Relaxed crystal structures

Ti2GeC (P63/mmc), relaxed in PBEsol:
{"group": "P6_3/mmc", "cell": {"a": 3.056, "c": 12.858}, "sites": [["Ti", "4f", "1/3", "2/3", 0.5892], ["Ge", "2c", "1/3", "2/3", 0.25], ["C", "2a", 0, 0, 0]]}

WC (P63/mmc), relaxed in r2SCAN:
{"group": "P6_3/mmc", "cell": {"a": 2.929, "c": 11.107}, "sites": [["W", "4f", "1/3", "2/3", 0.1239], ["C", "2a", 0, 0, 0], ["C", "2b", 0, 0, 0.25]]}

Cr2CN (P-6m2), relaxed in PBEsol:
{"group": "P-6m2", "cell": {"a": 2.659, "c": 5.152}, "sites": [["Cr", "2h", "1/3", "2/3", 0.251], ["C", "1a", 0, 0, 0], ["N", "1b", 0, 0, 0.5]]}

Nb2CN (P-6m2), relaxed in PBEsol:
{"group": "P-6m2", "cell": {"a": 2.981, "c": 5.693}, "sites": [["Nb", "2h", "1/3", "2/3", 0.2483], ["C", "1a", 0, 0, 0], ["N", "1b", 0, 0, 0.5]]}
